Relaxed structures from a DFT study of NF2 adsorbed on hydroxylated α-Al2O3(0001), with 15.3 bridging OH per nm²

They can include metastable forms and reference structures, such as a clean host or a free molecule. Learned potentials proposed many of the starting structures, and made any amorphous part.

The free adsorbate (2 F and 1 N atoms, net moment 1 μB), relaxed in r2SCAN+rVV10:
3
pbc="F F F"
N -0.282 0.18 -0.45
F -0.487 0.494 0.852
F 0.769 -0.674 -0.402

A slab (49 Al, 2 F, 21 H, 1 N and 84 O atoms, net moment 1 μB), relaxed in r2SCAN+rVV10 with the first 35 atoms held:
157
Lattice="12.5758 0 0 -6.2879 10.891 0 0 0 24" pbc="T T F"
Al 0.001 0 5
Al 8.085 1.556 5
Al 3.594 3.112 5
Al -0.897 4.668 5
Al 7.187 6.224 5
Al 2.696 7.78 5
Al -1.796 9.335 5
O 11.002 0.59 5.137
O 1.299 1.069 5.137
O 3.871 1.453 5.137
O 6.511 2.146 5.137
O 9.383 2.625 5.137
O -0.621 3.009 5.137
O 2.019 3.702 5.137
O 4.892 4.181 5.137
O 7.464 4.565 5.137
O -2.472 5.258 5.137
O 0.401 5.737 5.137
O 2.972 6.121 5.137
O 5.612 6.814 5.137
O -4.091 7.293 5.137
O -1.519 7.677 5.137
O 1.121 8.369 5.137
O 3.994 8.848 5.137
O 6.565 9.233 5.137
O -3.37 9.925 5.137
O -0.498 10.404 5.137
O 2.074 10.789 5.137
Al 5.391 1.038 6.002
Al 0.899 2.594 6.002
Al 8.984 4.149 6.002
Al 4.492 5.705 6.002
Al 0.001 7.261 6.002
Al -4.49 8.817 6.002
Al 3.594 10.373 6.002
Al 2.696 0.519 6.281
Al 10.78 2.075 6.281
Al 6.289 3.631 6.281
Al 1.797 5.187 6.281
Al -2.694 6.743 6.281
Al 5.39 8.298 6.281
Al 0.899 9.854 6.281
O 4.276 0.066 7.281
O 6.789 0.559 7.278
O 9.598 0.933 7.279
O -0.216 1.621 7.28
O 2.297 2.115 7.278
O 5.107 2.489 7.279
O 7.868 3.177 7.28
O 10.382 3.671 7.278
O 0.615 4.045 7.279
O 3.377 4.733 7.281
O 5.89 5.227 7.278
O 8.699 5.601 7.279
O -1.114 6.289 7.281
O 1.399 6.783 7.279
O 4.208 7.156 7.279
O 6.97 7.845 7.281
O -3.092 8.338 7.278
O -0.283 8.712 7.279
O 2.479 9.401 7.281
O 4.992 9.894 7.278
O -4.775 10.268 7.278
Al -6.287 10.89 8.149
Al 8.086 1.555 8.151
Al 3.595 3.111 8.151
Al -0.897 4.667 8.151
Al 7.187 6.222 8.151
Al 2.696 7.778 8.152
Al -1.795 9.334 8.151
Al 5.388 1.038 8.611
Al 0.896 2.594 8.611
Al 8.98 4.151 8.611
Al 4.489 5.706 8.612
Al -0.002 7.262 8.612
Al -4.493 8.817 8.611
Al 3.591 10.373 8.612
O 8.361 0.121 9.464
O 11.185 0.478 9.468
O 1.113 0.963 9.464
O 3.869 1.677 9.463
O 6.694 2.034 9.468
O 9.196 2.521 9.465
O -0.623 3.233 9.463
O 2.203 3.59 9.468
O 4.705 4.076 9.466
O 7.461 4.789 9.464
O -2.288 5.146 9.468
O 0.214 5.632 9.467
O 2.97 6.344 9.464
O 5.796 6.702 9.468
O 8.298 7.188 9.466
O -1.521 7.9 9.464
O 1.305 8.258 9.469
O 3.807 8.744 9.467
O 6.563 9.456 9.463
O -3.186 9.813 9.467
O -0.684 10.3 9.466
Al 2.697 0.518 10.386
Al 10.779 2.074 10.385
Al 6.289 3.629 10.387
Al 1.798 5.185 10.387
Al -2.694 6.741 10.387
Al 5.391 8.297 10.388
Al 0.9 9.853 10.388
Al 12.556 0.018 10.718
Al 8.063 1.576 10.722
Al 3.571 3.132 10.723
Al -0.92 4.688 10.723
Al 7.164 6.244 10.723
Al 2.673 7.8 10.723
Al -1.818 9.356 10.722
O 6.938 0.444 11.61
O 9.604 1.103 11.572
O -0.415 1.546 11.616
O 2.443 2 11.606
H 0.338 2.162 11.633
O 5.112 2.654 11.567
O 7.662 3.098 11.628
O -2.046 3.555 11.609
H 8.414 3.713 11.648
O 0.621 4.21 11.568
O 3.17 4.653 11.629
O 6.039 5.111 11.61
O 8.705 5.767 11.568
O -1.321 6.209 11.629
O 1.548 6.667 11.61
O 4.214 7.324 11.569
O 6.763 7.765 11.628
O -2.943 8.223 11.611
H 7.516 8.38 11.649
O -0.277 8.879 11.568
O 2.272 9.321 11.629
O 5.142 9.781 11.61
O -4.767 10.434 11.566
O -2.221 10.877 11.628
H 4.819 0.602 11.651
H 3.923 5.267 11.651
H -0.568 6.824 11.65
H 3.025 9.937 11.652
H 7.336 0.159 12.437
H 2.824 1.719 12.441
H -1.665 3.278 12.445
H 6.434 4.825 12.437
H 1.942 6.381 12.438
H -2.546 7.936 12.436
H 5.535 9.501 12.44
H 9.752 1.384 12.475
H 5.28 2.91 12.474
H 0.79 4.46 12.475
H 8.873 6.025 12.474
H 4.382 7.583 12.474
H -0.109 9.138 12.474
H -4.582 10.677 12.473
N 12.117 0.734 14.282
F 0.632 1.53 14.395
F 11.079 1.609 14.402

A slab (49 Al, 2 F, 21 H, 1 N and 84 O atoms, net moment 1 μB), relaxed in r2SCAN+rVV10 with the first 35 atoms held:
157
Lattice="12.5758 0 0 -6.2879 10.891 0 0 0 24" pbc="T T F"
Al 0.001 0 5
Al 8.085 1.556 5
Al 3.594 3.112 5
Al -0.897 4.668 5
Al 7.187 6.224 5
Al 2.696 7.78 5
Al -1.796 9.335 5
O 11.002 0.59 5.137
O 1.299 1.069 5.137
O 3.871 1.453 5.137
O 6.511 2.146 5.137
O 9.383 2.625 5.137
O -0.621 3.009 5.137
O 2.019 3.702 5.137
O 4.892 4.181 5.137
O 7.464 4.565 5.137
O -2.472 5.258 5.137
O 0.401 5.737 5.137
O 2.972 6.121 5.137
O 5.612 6.814 5.137
O -4.091 7.293 5.137
O -1.519 7.677 5.137
O 1.121 8.369 5.137
O 3.994 8.848 5.137
O 6.565 9.233 5.137
O -3.37 9.925 5.137
O -0.498 10.404 5.137
O 2.074 10.789 5.137
Al 5.391 1.038 6.002
Al 0.899 2.594 6.002
Al 8.984 4.149 6.002
Al 4.492 5.705 6.002
Al 0.001 7.261 6.002
Al -4.49 8.817 6.002
Al 3.594 10.373 6.002
Al 2.696 0.519 6.281
Al 10.78 2.075 6.281
Al 6.289 3.631 6.281
Al 1.797 5.187 6.281
Al -2.694 6.742 6.281
Al 5.39 8.299 6.281
Al 0.899 9.854 6.28
O 4.275 0.066 7.28
O 6.789 0.559 7.278
O 9.598 0.933 7.279
O -0.216 1.622 7.28
O 2.297 2.115 7.278
O 5.106 2.489 7.279
O 7.868 3.177 7.281
O 10.382 3.671 7.278
O 0.615 4.045 7.279
O 3.377 4.733 7.281
O 5.891 5.227 7.278
O 8.699 5.601 7.279
O -1.114 6.289 7.281
O 1.399 6.782 7.278
O 4.208 7.156 7.279
O 6.97 7.845 7.281
O -3.092 8.338 7.278
O -0.283 8.712 7.278
O 2.479 9.401 7.28
O 4.992 9.894 7.278
O -4.775 10.268 7.279
Al -1.795 9.334 8.149
Al 0.002 -0.001 8.15
Al 8.086 1.555 8.151
Al 3.594 3.111 8.151
Al -0.897 4.666 8.151
Al 7.188 6.222 8.151
Al 2.696 7.778 8.151
Al 5.387 1.038 8.611
Al 0.896 2.595 8.611
Al 8.98 4.15 8.612
Al 4.489 5.706 8.612
Al -0.002 7.261 8.611
Al -4.494 8.817 8.611
Al 3.591 10.373 8.611
O 8.36 0.121 9.463
O 11.186 0.478 9.467
O 1.112 0.965 9.465
O 3.868 1.677 9.463
O 6.694 2.034 9.467
O 9.196 2.52 9.466
O -0.623 3.233 9.463
O 2.203 3.59 9.468
O 4.705 4.076 9.467
O 7.462 4.788 9.464
O -2.289 5.146 9.468
O 0.214 5.632 9.466
O 2.97 6.344 9.464
O 5.796 6.702 9.468
O 8.299 7.188 9.466
O -1.521 7.9 9.463
O 1.305 8.257 9.467
O 3.807 8.744 9.466
O 6.564 9.456 9.464
O -3.188 9.813 9.468
O -0.684 10.298 9.464
Al 2.694 0.518 10.385
Al 10.78 2.073 10.387
Al 6.289 3.629 10.387
Al 1.798 5.185 10.387
Al -2.694 6.741 10.388
Al 5.391 8.297 10.387
Al 0.901 9.853 10.385
Al 12.554 0.02 10.721
Al 8.063 1.576 10.722
Al 3.571 3.132 10.723
Al -0.921 4.688 10.723
Al 7.164 6.244 10.723
Al 2.673 7.8 10.722
Al -1.817 9.353 10.717
O 6.934 0.444 11.606
H 4.83 0.605 11.633
O 9.604 1.098 11.567
O -0.423 1.542 11.628
O 2.446 1.999 11.609
H 0.33 2.157 11.648
O 5.112 2.654 11.568
O 7.661 3.097 11.629
O -2.045 3.555 11.61
O 0.621 4.211 11.568
O 3.17 4.653 11.629
O 6.039 5.111 11.61
O 8.706 5.768 11.569
O -1.322 6.209 11.628
O 1.548 6.667 11.61
H -0.569 6.824 11.649
O 4.214 7.323 11.568
O 6.763 7.766 11.629
O -2.943 8.226 11.609
O -0.276 8.878 11.566
O 2.27 9.321 11.628
O 5.142 9.779 11.61
O -4.769 10.439 11.573
O -2.212 10.881 11.615
H 8.414 3.711 11.65
H 3.923 5.268 11.65
H 7.516 8.381 11.652
H 3.022 9.937 11.651
H 7.315 0.163 12.441
H 2.828 1.722 12.445
H -1.65 3.27 12.437
H 6.433 4.825 12.438
H 1.945 6.381 12.436
H -2.551 7.946 12.44
H 5.539 9.494 12.437
H 9.772 1.354 12.473
H 5.281 2.905 12.475
H 0.788 4.469 12.473
H 8.874 6.026 12.474
H 4.382 7.582 12.474
H -0.091 9.122 12.472
H -4.622 10.722 12.475
N -2.266 10.046 14.278
F 3.008 0.056 14.403
F -1.154 10.811 14.392

A slab (49 Al, 2 F, 21 H, 1 N and 84 O atoms, net moment 1 μB), relaxed in r2SCAN+rVV10 with the first 35 atoms held:
157
Lattice="12.5758 0 0 -6.2879 10.891 0 0 0 24" pbc="T T F"
Al 0.001 0 5
Al 8.085 1.556 5
Al 3.594 3.112 5
Al -0.897 4.668 5
Al 7.187 6.224 5
Al 2.696 7.78 5
Al -1.796 9.335 5
O 11.002 0.59 5.137
O 1.299 1.069 5.137
O 3.871 1.453 5.137
O 6.511 2.146 5.137
O 9.383 2.625 5.137
O -0.621 3.009 5.137
O 2.019 3.702 5.137
O 4.892 4.181 5.137
O 7.464 4.565 5.137
O -2.472 5.258 5.137
O 0.401 5.737 5.137
O 2.972 6.121 5.137
O 5.612 6.814 5.137
O -4.091 7.293 5.137
O -1.519 7.677 5.137
O 1.121 8.369 5.137
O 3.994 8.848 5.137
O 6.565 9.233 5.137
O -3.37 9.925 5.137
O -0.498 10.404 5.137
O 2.074 10.789 5.137
Al 5.391 1.038 6.002
Al 0.899 2.594 6.002
Al 8.984 4.149 6.002
Al 4.492 5.705 6.002
Al 0.001 7.261 6.002
Al -4.49 8.817 6.002
Al 3.594 10.373 6.002
Al 2.696 0.519 6.281
Al 10.78 2.075 6.281
Al 6.289 3.631 6.281
Al 1.797 5.187 6.281
Al -2.694 6.743 6.281
Al 5.39 8.299 6.281
Al 0.899 9.854 6.281
O 4.275 0.066 7.281
O 6.789 0.559 7.278
O 9.598 0.933 7.279
O -0.216 1.621 7.28
O 2.297 2.115 7.278
O 5.107 2.489 7.279
O 7.868 3.177 7.281
O 10.382 3.671 7.278
O 0.615 4.045 7.279
O 3.377 4.733 7.281
O 5.891 5.227 7.278
O 8.699 5.601 7.279
O -1.114 6.289 7.281
O 1.399 6.783 7.278
O 4.208 7.156 7.279
O 6.97 7.845 7.281
O -3.092 8.338 7.278
O -0.283 8.712 7.279
O 2.479 9.401 7.281
O 4.992 9.894 7.278
O -4.775 10.268 7.279
Al -1.795 9.334 8.15
Al 8.086 1.555 8.151
Al 3.595 3.11 8.151
Al -0.897 4.666 8.151
Al 7.188 6.222 8.151
Al 2.696 7.778 8.151
Al -6.287 10.89 8.151
Al 5.387 1.038 8.611
Al 0.896 2.594 8.611
Al 8.98 4.15 8.611
Al 4.489 5.706 8.612
Al -0.002 7.261 8.611
Al -4.494 8.818 8.611
Al 3.591 10.374 8.612
O 8.36 0.121 9.464
O 11.186 0.478 9.468
O 1.112 0.965 9.465
O 3.868 1.677 9.463
O 6.694 2.034 9.468
O 9.197 2.52 9.466
O -0.623 3.233 9.463
O 2.203 3.59 9.468
O 4.705 4.076 9.467
O 7.462 4.789 9.464
O -2.289 5.146 9.468
O 0.214 5.632 9.466
O 2.97 6.344 9.464
O 5.796 6.701 9.468
O 8.298 7.188 9.466
O -1.521 7.9 9.463
O 1.304 8.257 9.468
O 3.807 8.744 9.466
O 6.563 9.456 9.463
O -3.187 9.812 9.467
O -0.684 10.299 9.465
Al 2.695 0.518 10.385
Al 10.781 2.073 10.387
Al 6.289 3.629 10.387
Al 1.798 5.185 10.387
Al -2.694 6.741 10.386
Al 5.391 8.297 10.387
Al 0.9 9.853 10.387
Al 12.554 0.02 10.722
Al 8.062 1.576 10.723
Al 3.571 3.131 10.723
Al -0.921 4.688 10.723
Al 7.164 6.244 10.723
Al 2.673 7.8 10.723
Al -1.818 9.355 10.72
O 6.938 0.443 11.611
H 4.824 0.604 11.641
O 9.604 1.099 11.568
O -0.423 1.542 11.628
O 2.446 1.998 11.61
H 0.331 2.156 11.649
O 5.112 2.655 11.569
O 7.661 3.098 11.629
O -2.045 3.555 11.61
H 8.415 3.712 11.65
O 0.621 4.211 11.568
O 3.17 4.653 11.629
O 6.04 5.111 11.611
O 8.706 5.768 11.568
O -1.321 6.21 11.628
O 1.548 6.667 11.61
H -0.567 6.824 11.649
O 4.214 7.323 11.568
O 6.764 7.766 11.629
O -2.941 8.223 11.613
H 7.516 8.381 11.649
O -0.278 8.879 11.569
O 2.272 9.321 11.629
O 5.142 9.778 11.61
H 3.025 9.936 11.649
O -4.768 10.435 11.565
O -2.216 10.879 11.622
H 3.923 5.268 11.65
H 7.337 0.156 12.436
H 2.834 1.708 12.439
H -1.648 3.269 12.436
H 6.438 4.825 12.436
H 1.943 6.382 12.437
H -2.53 7.93 12.43
H 5.539 9.493 12.436
H 9.772 1.358 12.473
H 5.279 2.917 12.473
H 0.789 4.468 12.474
H 8.872 6.03 12.473
H 4.382 7.582 12.473
H -0.116 9.142 12.474
H -4.597 10.686 12.472
F -2.194 9.512 14.372
N -3.249 10.356 14.41
F -3.514 10.457 15.739

A slab (49 Al, 2 F, 21 H, 1 N and 84 O atoms, net moment 1 μB), relaxed in r2SCAN+rVV10 with the first 35 atoms held:
157
Lattice="12.5758 0 0 -6.2879 10.891 0 0 0 24" pbc="T T F"
Al 0.001 0 5
Al 8.085 1.556 5
Al 3.594 3.112 5
Al -0.897 4.668 5
Al 7.187 6.224 5
Al 2.696 7.78 5
Al -1.796 9.335 5
O 11.002 0.59 5.137
O 1.299 1.069 5.137
O 3.871 1.453 5.137
O 6.511 2.146 5.137
O 9.383 2.625 5.137
O -0.621 3.009 5.137
O 2.019 3.702 5.137
O 4.892 4.181 5.137
O 7.464 4.565 5.137
O -2.472 5.258 5.137
O 0.401 5.737 5.137
O 2.972 6.121 5.137
O 5.612 6.814 5.137
O -4.091 7.293 5.137
O -1.519 7.677 5.137
O 1.121 8.369 5.137
O 3.994 8.848 5.137
O 6.565 9.233 5.137
O -3.37 9.925 5.137
O -0.498 10.404 5.137
O 2.074 10.789 5.137
Al 5.391 1.038 6.002
Al 0.899 2.594 6.002
Al 8.984 4.149 6.002
Al 4.492 5.705 6.002
Al 0.001 7.261 6.002
Al -4.49 8.817 6.002
Al 3.594 10.373 6.002
Al 2.696 0.519 6.281
Al 10.78 2.075 6.281
Al 6.289 3.631 6.281
Al 1.797 5.187 6.281
Al -2.694 6.743 6.281
Al 5.39 8.299 6.281
Al 0.899 9.854 6.281
O 4.276 0.066 7.281
O 6.789 0.559 7.278
O 9.598 0.933 7.279
O -0.216 1.621 7.281
O 2.298 2.115 7.278
O 5.107 2.489 7.279
O 7.869 3.177 7.281
O 10.382 3.671 7.278
O 0.615 4.045 7.278
O 3.377 4.733 7.281
O 5.891 5.227 7.278
O 8.699 5.601 7.279
O -1.115 6.289 7.28
O 1.399 6.783 7.278
O 4.208 7.156 7.279
O 6.97 7.845 7.28
O -3.092 8.339 7.278
O -0.283 8.712 7.279
O 2.479 9.401 7.28
O 4.992 9.894 7.278
O -4.775 10.268 7.279
Al -0.897 4.666 8.149
Al 8.086 1.554 8.151
Al 3.595 3.11 8.151
Al 7.188 6.222 8.15
Al 2.696 7.778 8.151
Al -1.795 9.334 8.151
Al -6.287 10.89 8.151
Al 5.388 1.038 8.612
Al 0.896 2.594 8.611
Al 8.98 4.15 8.611
Al 4.489 5.706 8.611
Al -0.002 7.262 8.611
Al -4.494 8.818 8.611
Al 3.591 10.374 8.612
O 8.36 0.121 9.464
O 11.185 0.478 9.468
O 1.112 0.965 9.466
O 3.869 1.677 9.464
O 6.694 2.034 9.468
O 9.197 2.52 9.467
O -0.623 3.232 9.463
O 2.203 3.59 9.467
O 4.705 4.077 9.466
O 7.462 4.789 9.464
O -2.289 5.146 9.468
O 0.215 5.631 9.464
O 2.97 6.344 9.463
O 5.796 6.701 9.467
O 8.298 7.188 9.465
O -1.522 7.9 9.463
O 1.304 8.257 9.468
O 3.807 8.744 9.466
O 6.563 9.456 9.463
O -3.187 9.813 9.468
O -0.684 10.3 9.467
Al 2.696 0.518 10.387
Al 10.78 2.073 10.388
Al 6.289 3.63 10.388
Al 1.799 5.185 10.385
Al -2.695 6.742 10.385
Al 5.391 8.297 10.387
Al 0.9 9.853 10.387
Al 12.554 0.02 10.723
Al 8.062 1.577 10.723
Al 3.571 3.132 10.722
Al -0.918 4.685 10.717
Al 7.164 6.244 10.721
Al 2.673 7.8 10.723
Al -1.819 9.356 10.723
O 6.938 0.443 11.61
O 9.604 1.101 11.569
O -0.423 1.542 11.628
O 2.447 2 11.61
H 0.33 2.156 11.649
O 5.112 2.656 11.568
O 7.662 3.098 11.629
O -2.044 3.558 11.61
O 0.622 4.211 11.566
O 3.169 4.653 11.628
O 6.04 5.111 11.61
O 8.705 5.771 11.573
O -1.313 6.213 11.615
O 1.545 6.668 11.606
H -0.56 6.829 11.633
O 4.214 7.322 11.567
O 6.763 7.765 11.628
O -2.944 8.223 11.609
H 7.516 8.381 11.648
O -0.277 8.877 11.568
O 2.272 9.32 11.629
O 5.141 9.778 11.61
O -4.769 10.435 11.568
O -2.22 10.877 11.629
H 4.822 0.6 11.65
H 8.414 3.713 11.652
H 3.921 5.27 11.651
H 3.025 9.935 11.651
H 7.331 0.158 12.438
H 2.844 1.713 12.436
H -1.652 3.278 12.44
H 6.437 4.827 12.437
H 1.925 6.387 12.441
H -2.562 7.945 12.445
H 5.536 9.493 12.437
H 9.772 1.359 12.474
H 5.28 2.915 12.474
H 0.807 4.454 12.472
H 8.852 6.055 12.475
H 4.382 7.578 12.473
H -0.108 9.128 12.475
H -4.601 10.693 12.473
N -1.366 5.389 14.278
F -0.252 6.153 14.389
F -2.378 6.293 14.403

A slab (49 Al, 2 F, 21 H, 1 N and 84 O atoms, net moment 1 μB), relaxed in r2SCAN+rVV10 with the first 35 atoms held:
157
Lattice="12.5758 0 0 -6.2879 10.891 0 0 0 24" pbc="T T F"
Al 0.001 0 5
Al 8.085 1.556 5
Al 3.594 3.112 5
Al -0.897 4.668 5
Al 7.187 6.224 5
Al 2.696 7.78 5
Al -1.796 9.335 5
O 11.002 0.59 5.137
O 1.299 1.069 5.137
O 3.871 1.453 5.137
O 6.511 2.146 5.137
O 9.383 2.625 5.137
O -0.621 3.009 5.137
O 2.019 3.702 5.137
O 4.892 4.181 5.137
O 7.464 4.565 5.137
O -2.472 5.258 5.137
O 0.401 5.737 5.137
O 2.972 6.121 5.137
O 5.612 6.814 5.137
O -4.091 7.293 5.137
O -1.519 7.677 5.137
O 1.121 8.369 5.137
O 3.994 8.848 5.137
O 6.565 9.233 5.137
O -3.37 9.925 5.137
O -0.498 10.404 5.137
O 2.074 10.789 5.137
Al 5.391 1.038 6.002
Al 0.899 2.594 6.002
Al 8.984 4.149 6.002
Al 4.492 5.705 6.002
Al 0.001 7.261 6.002
Al -4.49 8.817 6.002
Al 3.594 10.373 6.002
Al 2.696 0.519 6.281
Al 10.78 2.075 6.281
Al 6.289 3.631 6.281
Al 1.797 5.187 6.281
Al -2.694 6.743 6.281
Al 5.39 8.299 6.281
Al 0.899 9.854 6.281
O 4.275 0.066 7.281
O 6.789 0.559 7.278
O 9.598 0.933 7.279
O -0.216 1.621 7.281
O 2.297 2.115 7.278
O 5.106 2.489 7.279
O 7.868 3.177 7.281
O 10.382 3.671 7.278
O 0.615 4.045 7.279
O 3.377 4.733 7.281
O 5.89 5.227 7.277
O 8.7 5.6 7.278
O -1.114 6.289 7.281
O 1.399 6.783 7.278
O 4.208 7.157 7.279
O 6.97 7.845 7.28
O -3.092 8.339 7.278
O -0.283 8.712 7.279
O 2.479 9.401 7.28
O 4.992 9.894 7.278
O -4.774 10.268 7.279
Al 7.188 6.222 8.148
Al 0.001 -0.001 8.151
Al 8.086 1.555 8.151
Al 3.595 3.11 8.151
Al -0.897 4.666 8.151
Al 2.696 7.778 8.151
Al -1.795 9.334 8.151
Al 5.387 1.038 8.612
Al 0.896 2.594 8.612
Al 8.981 4.15 8.611
Al 4.489 5.706 8.611
Al -0.003 7.262 8.612
Al -4.493 8.818 8.611
Al 3.59 10.374 8.611
O 8.36 0.121 9.464
O 11.186 0.478 9.468
O 1.112 0.965 9.467
O 3.869 1.677 9.464
O 6.694 2.034 9.468
O 9.196 2.52 9.466
O -0.623 3.233 9.464
O 2.203 3.59 9.468
O 4.705 4.077 9.467
O 7.461 4.788 9.462
O -2.288 5.145 9.467
O 0.214 5.632 9.466
O 2.97 6.344 9.463
O 5.796 6.701 9.467
O 8.299 7.187 9.464
O -1.521 7.9 9.464
O 1.305 8.257 9.468
O 3.807 8.744 9.466
O 6.563 9.456 9.463
O -3.187 9.813 9.468
O -0.685 10.299 9.467
Al 2.696 0.518 10.387
Al 10.78 2.074 10.387
Al 6.289 3.629 10.388
Al 1.798 5.186 10.387
Al -2.693 6.74 10.388
Al 5.389 8.298 10.384
Al 0.899 9.853 10.387
Al 12.554 0.021 10.722
Al 8.062 1.576 10.723
Al 3.571 3.132 10.723
Al -0.92 4.688 10.723
Al 7.167 6.24 10.716
Al 2.673 7.8 10.722
Al -1.819 9.355 10.723
O 6.938 0.443 11.61
O 9.604 1.099 11.568
O -0.423 1.542 11.629
O 2.447 1.999 11.61
O 5.112 2.657 11.569
O 7.661 3.098 11.628
O -2.045 3.555 11.61
O 0.621 4.211 11.568
O 3.171 4.654 11.629
O 6.041 5.115 11.611
H 3.924 5.268 11.65
O 8.706 5.766 11.565
O -1.322 6.209 11.628
O 1.549 6.667 11.611
O 4.216 7.324 11.567
O 6.773 7.769 11.615
O -2.947 8.223 11.608
H 7.525 8.387 11.627
O -0.277 8.878 11.568
O 2.272 9.321 11.628
O 5.142 9.778 11.61
H 3.025 9.936 11.65
O -4.769 10.434 11.569
O -2.22 10.876 11.629
H 4.822 0.599 11.65
H 0.33 2.157 11.65
H 8.414 3.713 11.65
H -0.57 6.826 11.651
H 7.332 0.158 12.437
H 2.843 1.714 12.437
H -1.651 3.271 12.438
H 6.433 4.832 12.441
H 1.945 6.381 12.438
H -2.567 7.941 12.443
H 5.535 9.502 12.441
H 9.772 1.357 12.474
H 5.28 2.915 12.474
H 0.789 4.469 12.474
H 8.868 6.021 12.473
H 4.376 7.572 12.477
H -0.109 9.132 12.474
H -4.605 10.695 12.475
F 5.808 6.947 14.364
F 7.92 7.213 14.364
N 6.758 7.917 14.375
